Relaxed surfaces of NaMgPt6Ag2B2 (P6/mmm)

Miller indices refer to the conventional cell with roughly a = 5.4 Å, c = 7.6 Å. A slab's termination, or an adsorbate's site, needn't be the most stable one. Unless it was free, the lattice is the bulk crystal's, which may come from another functional.

A (0001) slab (4 Ag, 4 B, 2 Mg, 2 Na and 12 Pt atoms), relaxed in r2SCAN with the first 12 atoms held:
24
Lattice="5.458 0 0 -2.729 4.7267 0 0 0 27.6551" pbc="T T F"
Pt 2.729 0 6.161
Pt -1.364 2.363 6.161
Pt 1.364 2.363 6.161
Mg 0 0 7.172
B 2.729 1.576 7.598
B 0 3.151 7.598
Pt 2.729 0 9.106
Pt -1.364 2.363 9.106
Pt 1.364 2.363 9.106
Na 0 0 11.412
Ag 2.729 1.576 11.412
Ag 0 3.151 11.412
Pt 2.729 0 13.754
Pt -1.364 2.363 13.754
Pt 1.364 2.363 13.754
Mg 0 0 14.914
B 2.729 1.576 15.218
B 0 3.151 15.218
Pt 2.729 0 16.67
Pt -1.364 2.363 16.67
Pt 1.364 2.363 16.67
Na 0 0 18.255
Ag 2.729 1.576 19.004
Ag 0 3.151 19.004

A (0001) slab with S added as an adsorbate (12 Ag, 12 B, 6 Mg, 6 Na, 36 Pt and 1 S atoms), relaxed in r2SCAN with the first 36 atoms held:
73
Lattice="0 9.4535 0 -8.187 4.7267 0 0 0 27.6551" pbc="T T F"
Pt -4.093 2.363 6.161
Pt -1.364 2.363 6.161
Pt -5.458 4.727 6.161
Pt 0 4.727 6.161
Pt -6.822 7.09 6.161
Pt -4.093 7.09 6.161
Pt -1.364 7.09 6.161
Pt -2.729 9.453 6.161
Pt -6.822 11.817 6.161
Mg 0 0 7.172
Mg -2.729 4.727 7.172
Mg -5.458 9.453 7.172
B -2.729 1.576 7.598
B -5.458 3.151 7.598
B 0 3.151 7.598
B -5.458 6.302 7.598
B 0 6.302 7.598
B -2.729 7.878 7.598
Pt -4.093 2.363 9.106
Pt -1.364 2.363 9.106
Pt -5.458 4.727 9.106
Pt 0 4.727 9.106
Pt -6.822 7.09 9.106
Pt -4.093 7.09 9.106
Pt -1.364 7.09 9.106
Pt -2.729 9.453 9.106
Pt -6.822 11.817 9.106
Na 0 0 11.412
Ag -2.729 1.576 11.412
Ag -5.458 3.151 11.412
Ag 0 3.151 11.412
Na -2.729 4.727 11.412
Ag -5.458 6.302 11.412
Ag 0 6.302 11.412
Ag -2.729 7.878 11.412
Na -5.458 9.453 11.412
Pt -1.363 2.347 13.706
Pt 0 4.736 13.75
Pt -6.824 7.074 13.706
Pt -4.092 2.365 13.775
Pt -5.441 4.726 13.774
Pt -4.095 7.092 13.775
Pt -1.371 7.11 13.755
Pt -2.746 9.453 13.774
Pt -6.816 11.837 13.755
Mg 0 0.022 14.785
Mg -2.717 4.7 14.932
Mg -5.47 9.427 14.932
B -2.735 1.59 15.23
B -5.409 3.141 15.243
B 0 3.143 15.169
B -5.452 6.317 15.23
B 0 6.318 15.181
B -2.778 7.868 15.243
Pt -1.366 2.358 16.619
Pt 0 4.699 16.631
Pt -1.389 7.044 16.628
Pt -6.821 7.085 16.619
Pt -6.798 11.77 16.628
Pt -5.428 4.719 16.675
Pt -2.759 9.445 16.675
Pt -4.117 7.073 16.771
Pt -4.07 11.8 16.771
Na 0 9.335 18.085
Na -2.779 4.7 18.263
Na -5.408 9.426 18.263
Ag 0 3.345 18.996
Ag 0 6.271 18.962
Ag -2.579 7.871 18.994
Ag -5.608 12.597 18.994
Ag -2.234 1.393 19.087
Ag -5.953 6.12 19.087
S 0 1.416 20.431

A (0001) slab with S added as an adsorbate (12 Ag, 12 B, 6 Mg, 6 Na, 36 Pt and 1 S atoms), relaxed in r2SCAN with the first 36 atoms held:
73
Lattice="0 9.4535 0 -8.187 4.7267 0 0 0 27.6551" pbc="T T F"
Pt -4.093 2.363 6.161
Pt -1.364 2.363 6.161
Pt -5.458 4.727 6.161
Pt 0 4.727 6.161
Pt -6.822 7.09 6.161
Pt -4.093 7.09 6.161
Pt -1.364 7.09 6.161
Pt -2.729 9.453 6.161
Pt -6.822 11.817 6.161
Mg 0 0 7.172
Mg -2.729 4.727 7.172
Mg -5.458 9.453 7.172
B -2.729 1.576 7.598
B -5.458 3.151 7.598
B 0 3.151 7.598
B -5.458 6.302 7.598
B 0 6.302 7.598
B -2.729 7.878 7.598
Pt -4.093 2.363 9.106
Pt -1.364 2.363 9.106
Pt -5.458 4.727 9.106
Pt 0 4.727 9.106
Pt -6.822 7.09 9.106
Pt -4.093 7.09 9.106
Pt -1.364 7.09 9.106
Pt -2.729 9.453 9.106
Pt -6.822 11.817 9.106
Na 0 0 11.412
Ag -2.729 1.576 11.412
Ag -5.458 3.151 11.412
Ag 0 3.151 11.412
Na -2.729 4.727 11.412
Ag -5.458 6.302 11.412
Ag 0 6.302 11.412
Ag -2.729 7.878 11.412
Na -5.458 9.453 11.412
Pt -6.82 7.095 13.743
Pt -8.186 9.453 13.701
Pt -6.82 11.812 13.743
Pt -1.369 2.361 13.767
Pt -5.461 4.727 13.771
Pt -4.096 7.09 13.759
Pt -1.369 7.092 13.767
Pt -2.735 9.453 13.76
Pt -4.096 11.817 13.759
Mg -8.175 4.727 14.896
Mg -2.7 4.727 14.906
Mg -5.486 9.453 14.964
B -5.467 6.303 15.218
B -8.184 7.895 15.203
B -2.729 7.879 15.214
B -8.184 11.012 15.203
B -2.729 11.027 15.214
B -5.467 12.604 15.218
Pt -8.17 9.453 16.639
Pt -4.082 2.367 16.661
Pt -1.335 2.359 16.678
Pt -5.447 4.727 16.689
Pt -6.818 7.09 16.662
Pt -4.082 7.086 16.661
Pt -1.335 7.095 16.678
Pt -2.717 9.453 16.663
Pt -6.818 11.817 16.662
Na -8.169 4.727 18.223
Na -2.676 4.727 18.256
Na -5.504 9.453 18.395
Ag -2.705 1.571 18.989
Ag -0.005 3.161 19.031
Ag -5.439 6.319 18.999
Ag -0.005 6.293 19.031
Ag -2.705 7.883 18.989
Ag -5.439 12.588 18.999
S -7.285 9.453 20.6

A (0001) slab (12 Ag, 12 B, 6 Mg, 6 Na and 36 Pt atoms), relaxed in r2SCAN with the first 36 atoms held:
72
Lattice="0 9.4535 0 -8.187 4.7267 0 0 0 27.6551" pbc="T T F"
Pt -4.093 2.363 6.161
Pt -1.364 2.363 6.161
Pt -5.458 4.727 6.161
Pt 0 4.727 6.161
Pt -6.822 7.09 6.161
Pt -4.093 7.09 6.161
Pt -1.364 7.09 6.161
Pt -2.729 9.453 6.161
Pt -6.822 11.817 6.161
Mg 0 0 7.172
Mg -2.729 4.727 7.172
Mg -5.458 9.453 7.172
B -2.729 1.576 7.598
B -5.458 3.151 7.598
B 0 3.151 7.598
B -5.458 6.302 7.598
B 0 6.302 7.598
B -2.729 7.878 7.598
Pt -4.093 2.363 9.106
Pt -1.364 2.363 9.106
Pt -5.458 4.727 9.106
Pt 0 4.727 9.106
Pt -6.822 7.09 9.106
Pt -4.093 7.09 9.106
Pt -1.364 7.09 9.106
Pt -2.729 9.453 9.106
Pt -6.822 11.817 9.106
Na 0 0 11.412
Ag -2.729 1.576 11.412
Ag -5.458 3.151 11.412
Ag 0 3.151 11.412
Na -2.729 4.727 11.412
Ag -5.458 6.302 11.412
Ag 0 6.302 11.412
Ag -2.729 7.878 11.412
Na -5.458 9.453 11.412
Pt -4.094 2.364 13.754
Pt -1.365 2.365 13.753
Pt -5.458 4.728 13.753
Pt 0 4.728 13.755
Pt -6.822 7.091 13.753
Pt -4.093 7.091 13.754
Pt -1.364 7.092 13.753
Pt -2.729 9.455 13.753
Pt -6.823 11.819 13.753
Mg 0 0.002 14.891
Mg -2.731 4.729 14.901
Mg -5.456 9.456 14.901
B -2.734 1.578 15.214
B -5.455 3.15 15.214
B 0 3.155 15.214
B -5.453 6.305 15.214
B 0 6.299 15.215
B -2.732 7.877 15.214
Pt -4.094 2.363 16.677
Pt -1.366 2.365 16.661
Pt -5.455 4.727 16.662
Pt 0 4.726 16.677
Pt -6.821 7.092 16.661
Pt -4.093 7.09 16.677
Pt -1.366 7.087 16.662
Pt -2.732 9.453 16.662
Pt -6.821 11.814 16.662
Na -2.728 4.727 18.23
Na -5.459 9.454 18.23
Na 0 9.451 18.23
Ag -2.697 1.56 19
Ag 0 3.109 19.001
Ag -5.483 3.166 19
Ag -5.49 6.287 19
Ag 0 6.333 19
Ag -2.704 7.893 19
